Relaxed structures from a DFT study of Al(Me-amd)(CH3) adsorbed on Al/Co-terminated CoAl(110)

They can include metastable forms and reference structures, such as a clean host or a free molecule. Learned potentials proposed many of the starting structures, and made any amorphous part.

A slab (Al33C5Co32H12N2), relaxed in rev-vdW-DF2 with the first 32 atoms held:
84
Lattice="9.8332 0 0 -3.2777 9.2708 0 0 0 25" pbc="T T F"
Al 0 0 6
Co 2.458 0 6
Al 4.917 0 6
Co 7.375 0 6
Co -0.819 2.318 6
Al 1.639 2.318 6
Co 4.097 2.318 6
Al 6.555 2.318 6
Al -1.639 4.635 6
Co 0.819 4.635 6
Al 3.278 4.635 6
Co 5.736 4.635 6
Co -2.458 6.953 6
Al 0 6.953 6
Co 2.458 6.953 6
Al 4.917 6.953 6
Co 0.819 1.159 8.007
Al 3.278 1.159 8.007
Co 5.736 1.159 8.007
Al 8.194 1.159 8.007
Al 0 3.477 8.007
Co 2.458 3.477 8.007
Al 4.917 3.477 8.007
Co 7.375 3.477 8.007
Co -0.819 5.794 8.007
Al 1.639 5.794 8.007
Co 4.097 5.794 8.007
Al 6.555 5.794 8.007
Al -1.639 8.112 8.007
Co 0.819 8.112 8.007
Al 3.278 8.112 8.007
Co 5.736 8.112 8.007
Al 0.009 0.012 10.001
Co 2.472 0.007 9.972
Al 4.926 0 9.994
Al 1.637 2.312 10.034
Co 4.088 2.317 9.993
Al 6.542 2.31 10.015
Co 9.008 2.32 9.995
Al -1.639 4.644 10.031
Co 0.806 4.645 10.015
Al 3.28 4.633 10.022
Co 5.753 4.644 10.031
Al 0.005 6.941 10.043
Co 2.461 6.948 9.998
Al 4.906 6.939 10.012
Co 7.371 6.938 10.015
Co 4.105 9.262 9.985
Co 5.705 1.119 11.933
Co 7.386 3.447 11.928
Co 5.748 8.121 11.913
Co 0.883 8.157 11.926
Co 0.801 1.106 11.999
Co 2.469 3.48 11.956
Co 4.111 5.774 11.954
Al -1.565 8.126 11.972
Al 8.164 1.141 12.073
Al 0.051 3.409 12.088
Al 4.915 3.457 12.108
Co -0.824 5.703 12.065
Al 1.647 5.81 12.124
Al 3.257 1.17 12.154
Al 3.324 8.103 12.165
Al 6.536 5.909 12.312
H 7.166 3.659 13.863
N -1.97 5.679 13.853
Al 6.482 8.778 13.993
C 7.734 4.368 14.52
C -1.297 6.617 14.624
N -1.727 7.869 14.712
H -1.143 3.887 14.772
H 0.113 8.913 14.992
H 0.287 5.217 15.102
H 1.924 0.558 15.376
H 7.905 0.613 15.394
H 7.117 4.463 15.435
C -0.107 6.18 15.44
H 0.702 6.917 15.358
C -0.891 8.834 15.443
C 8.899 0.203 15.637
H -0.353 1.005 16.12
H 5.479 8.671 16.381
H -0.38 6.104 16.508
H -0.799 8.563 16.507

A slab (Al33C5Co32H12N2), relaxed in rev-vdW-DF2 with the first 32 atoms held:
84
Lattice="9.8332 0 0 -3.2777 9.2708 0 0 0 25" pbc="T T F"
Al 0 0 6
Co 2.458 0 6
Al 4.917 0 6
Co 7.375 0 6
Co -0.819 2.318 6
Al 1.639 2.318 6
Co 4.097 2.318 6
Al 6.555 2.318 6
Al -1.639 4.635 6
Co 0.819 4.635 6
Al 3.278 4.635 6
Co 5.736 4.635 6
Co -2.458 6.953 6
Al 0 6.953 6
Co 2.458 6.953 6
Al 4.917 6.953 6
Co 0.819 1.159 8.007
Al 3.278 1.159 8.007
Co 5.736 1.159 8.007
Al 8.194 1.159 8.007
Al 0 3.477 8.007
Co 2.458 3.477 8.007
Al 4.917 3.477 8.007
Co 7.375 3.477 8.007
Co -0.819 5.794 8.007
Al 1.639 5.794 8.007
Co 4.097 5.794 8.007
Al 6.555 5.794 8.007
Al -1.639 8.112 8.007
Co 0.819 8.112 8.007
Al 3.278 8.112 8.007
Co 5.736 8.112 8.007
Co 2.452 0.001 9.986
Co 7.375 0.002 9.996
Co -0.815 2.312 9.989
Co 4.081 2.327 10.011
Al 6.559 2.321 10.008
Co 0.834 4.623 10.01
Co 5.729 4.643 9.988
Al 8.189 4.637 10.02
Co 2.466 6.95 9.984
Co -2.457 6.955 10
Al -0.002 6.955 10.007
Al 4.92 6.958 10.015
Al 1.642 9.267 10.014
Al 6.55 9.265 10.017
Al 1.646 2.328 10.059
Al 3.274 4.629 10.06
Co 5.74 1.181 11.929
Co 7.354 3.473 11.938
Co -0.811 5.81 11.94
Co 4.117 5.834 11.947
Co 0.814 8.096 11.926
Co 5.729 8.112 11.947
Co 0.813 1.16 11.972
Al 3.283 1.111 12.076
Al -0.054 3.473 12.072
Al 4.931 3.494 12.073
Al 1.64 5.819 12.063
Al 6.572 5.799 12.141
Al 3.269 8.137 12.132
Al 8.201 1.165 12.154
Co 2.451 3.478 12.182
Al -1.643 8.133 12.155
Al 1.306 1.775 14.181
N 2.469 3.428 14.36
H 1.232 5.089 14.699
H 2.969 5.475 14.768
N 3.147 1.371 14.876
C 3.452 2.65 14.944
C 2.213 4.711 15.025
H 0.366 8.621 15.01
H 5.044 0.436 15.101
H 5.553 2.622 15.317
C 3.992 0.316 15.405
H 4.83 4.254 15.352
H -0.795 2.385 15.55
C 4.666 3.202 15.616
C 0.072 1.727 15.726
H 9.513 0.708 15.876
H 2.179 4.589 16.123
H 3.935 0.292 16.508
H 0.562 2.048 16.661
H 4.569 3.119 16.712

A slab (Al33C5Co32H12N2), relaxed in rev-vdW-DF2 with the first 32 atoms held:
84
Lattice="9.8332 0 0 -3.2777 9.2708 0 0 0 25" pbc="T T F"
Al 0 0 6
Co 2.458 0 6
Al 4.917 0 6
Co 7.375 0 6
Co -0.819 2.318 6
Al 1.639 2.318 6
Co 4.097 2.318 6
Al 6.555 2.318 6
Al -1.639 4.635 6
Co 0.819 4.635 6
Al 3.278 4.635 6
Co 5.736 4.635 6
Co -2.458 6.953 6
Al 0 6.953 6
Co 2.458 6.953 6
Al 4.917 6.953 6
Co 0.819 1.159 8.007
Al 3.278 1.159 8.007
Co 5.736 1.159 8.007
Al 8.194 1.159 8.007
Al 0 3.477 8.007
Co 2.458 3.477 8.007
Al 4.917 3.477 8.007
Co 7.375 3.477 8.007
Co -0.819 5.794 8.007
Al 1.639 5.794 8.007
Co 4.097 5.794 8.007
Al 6.555 5.794 8.007
Al -1.639 8.112 8.007
Co 0.819 8.112 8.007
Al 3.278 8.112 8.007
Co 5.736 8.112 8.007
Al -0.001 0.01 10.04
Co 2.438 0.014 10.012
Al 4.913 0.003 10.02
Co -0.798 2.324 10.029
Co 4.101 2.317 9.998
Al 6.551 2.309 10.012
Al -1.631 4.638 10.016
Co 0.82 4.619 10.017
Al 3.288 4.645 9.987
Co 5.744 4.626 9.984
Al 0.001 6.949 10.015
Al 4.906 6.947 10.006
Co 2.452 6.963 9.987
Co 7.369 6.955 9.978
Co 4.096 9.268 9.995
Al 1.64 2.308 10.072
Co 2.57 3.531 11.912
Co 7.406 3.476 11.943
Co 4.081 5.775 11.93
Co 0.814 8.122 11.94
Co 5.708 8.088 11.918
Co 5.732 1.151 11.953
Co -0.838 5.758 11.97
Co 0.81 1.084 12.144
Al 3.286 1.172 12.124
Al 8.159 1.181 12.077
Al 1.626 5.825 12.094
Al 6.525 5.792 12.059
Al -1.616 8.044 12.054
Al 3.267 8.094 12.142
Al 0.121 3.46 12.226
Al 4.989 3.487 12.18
Al 8.175 4.431 13.96
N 0.405 1.111 14.106
N 0.12 3.43 14.292
H 6.171 8.423 14.263
H -1.922 8.577 14.617
H 0.893 5.365 14.674
C -2.902 9.062 14.755
C 0.112 2.147 14.853
H 2.073 4.047 14.914
C 1.019 4.339 15.056
H 6.628 5.723 15.544
C 7.462 5.022 15.71
H -3.117 9.098 15.83
H 0.783 4.351 16.131
C -0.294 2.032 16.306
H 7.062 4.18 16.299
H -1.617 5.541 16.325
H 8.692 1.337 16.411
H -0.618 3.005 16.686
H 0.523 1.663 16.946

A slab (Al33C5Co32H12N2), relaxed in rev-vdW-DF2 with the first 32 atoms held:
84
Lattice="9.8332 0 0 -3.2777 9.2708 0 0 0 25" pbc="T T F"
Al 0 0 6
Co 2.458 0 6
Al 4.917 0 6
Co 7.375 0 6
Co -0.819 2.318 6
Al 1.639 2.318 6
Co 4.097 2.318 6
Al 6.555 2.318 6
Al -1.639 4.635 6
Co 0.819 4.635 6
Al 3.278 4.635 6
Co 5.736 4.635 6
Co -2.458 6.953 6
Al 0 6.953 6
Co 2.458 6.953 6
Al 4.917 6.953 6
Co 0.819 1.159 8.007
Al 3.278 1.159 8.007
Co 5.736 1.159 8.007
Al 8.194 1.159 8.007
Al 0 3.477 8.007
Co 2.458 3.477 8.007
Al 4.917 3.477 8.007
Co 7.375 3.477 8.007
Co -0.819 5.794 8.007
Al 1.639 5.794 8.007
Co 4.097 5.794 8.007
Al 6.555 5.794 8.007
Al -1.639 8.112 8.007
Co 0.819 8.112 8.007
Al 3.278 8.112 8.007
Co 5.736 8.112 8.007
Al 0 0.002 10.024
Co 2.455 0 9.994
Al 4.915 0.001 10.014
Co -0.815 2.315 9.994
Al 1.639 2.317 10.018
Co 4.105 2.329 10.018
Al 6.556 2.317 10.016
Al -1.639 4.636 10.011
Co 0.818 4.637 9.998
Al 3.275 4.629 10.02
Co 5.725 4.628 10.01
Co -2.458 6.954 10
Al 0.001 6.954 10.017
Co 2.462 6.952 9.995
Al 4.923 6.961 10.01
Co 4.098 9.269 9.998
Co 5.732 1.163 11.935
Co 2.457 3.472 11.936
Co 7.376 3.476 11.918
Co -0.822 5.795 11.942
Co 4.092 5.808 11.948
Co 0.815 8.115 11.935
Co 5.733 8.115 11.947
Co 0.818 1.163 11.95
Al 3.278 1.157 12.113
Al 8.19 1.161 12.132
Al -0.002 3.481 12.138
Al 1.648 5.803 12.133
Al 6.538 5.781 12.11
Al -1.64 8.115 12.13
Al 3.268 8.104 12.141
Al 4.93 3.496 12.372
Al 4.238 5.611 14.282
N 4.842 3.712 14.646
H 3.222 2.406 14.828
H 4.795 1.605 15.04
H -1.681 5.976 14.992
N 6.078 5.498 15.058
C 6.014 4.188 15.184
H 7.036 7.339 15.224
C 4.23 2.53 15.254
H 7.013 2.308 15.396
H 1.988 5.973 15.514
C 7.217 6.289 15.489
H 8.053 3.739 15.653
C 3.032 6.273 15.701
H 3.043 7.375 15.748
C 7.051 3.321 15.817
H 4.132 2.65 16.346
H 7.353 6.221 16.581
H 3.328 5.89 16.692
H 6.883 3.253 16.906

A slab (Al33C5Co32H12N2), relaxed in rev-vdW-DF2 with the first 32 atoms held:
84
Lattice="9.8332 0 0 -3.2777 9.2708 0 0 0 25" pbc="T T F"
Al 0 0 6
Co 2.458 0 6
Al 4.917 0 6
Co 7.375 0 6
Co -0.819 2.318 6
Al 1.639 2.318 6
Co 4.097 2.318 6
Al 6.555 2.318 6
Al -1.639 4.635 6
Co 0.819 4.635 6
Al 3.278 4.635 6
Co 5.736 4.635 6
Co -2.458 6.953 6
Al 0 6.953 6
Co 2.458 6.953 6
Al 4.917 6.953 6
Co 0.819 1.159 8.007
Al 3.278 1.159 8.007
Co 5.736 1.159 8.007
Al 8.194 1.159 8.007
Al 0 3.477 8.007
Co 2.458 3.477 8.007
Al 4.917 3.477 8.007
Co 7.375 3.477 8.007
Co -0.819 5.794 8.007
Al 1.639 5.794 8.007
Co 4.097 5.794 8.007
Al 6.555 5.794 8.007
Al -1.639 8.112 8.007
Co 0.819 8.112 8.007
Al 3.278 8.112 8.007
Co 5.736 8.112 8.007
Co 7.369 0.011 9.987
Al 9.828 -0.001 10.012
Co -0.819 2.316 9.998
Al 1.634 2.319 9.997
Co 4.106 2.315 9.98
Al 6.557 2.322 10.011
Co 0.819 4.649 10.016
Al 3.28 4.633 10.016
Co 5.739 4.636 9.989
Al 8.183 4.614 9.985
Co -2.454 6.944 9.975
Al 4.924 6.962 9.996
Co -0.802 9.258 10.017
Al 0.014 6.965 10.07
Co 2.428 6.955 10.066
Al 1.637 9.267 10.056
Co 0.835 1.16 11.927
Co 5.761 1.207 11.946
Co 2.456 3.442 11.909
Co 7.372 3.476 11.937
Co -0.868 5.743 11.913
Co 4.149 5.815 11.902
Co 5.721 8.108 11.935
Al -1.692 8.089 12.047
Al 3.288 1.193 12.055
Al 8.219 1.163 12.14
Al 0.004 3.477 12.144
Al 4.912 3.501 12.129
Al 3.3 8.133 12.054
Al 6.573 5.806 12.159
Co 0.824 8.14 12.241
Al 1.677 5.719 12.258
Al -0.466 6.183 14.163
N 1.546 6.189 14.178
C 1.535 7.656 14.152
N 0.197 8.075 14.168
H 2.015 0.197 14.743
H 5.803 0.197 14.803
H 3.672 0.849 14.793
H 3.576 8.037 14.788
H 3.445 5.707 15.042
C 2.554 8.387 14.994
C -0.217 9.22 14.978
H 2.221 4.424 15.054
C 2.37 5.507 15.185
C -1.275 5.693 15.89
H -1.323 4.598 15.997
H 7.523 6.068 15.954
H -0.147 8.955 16.049
H 2.346 8.209 16.065
H 2.08 5.782 16.214
H -0.719 6.094 16.754
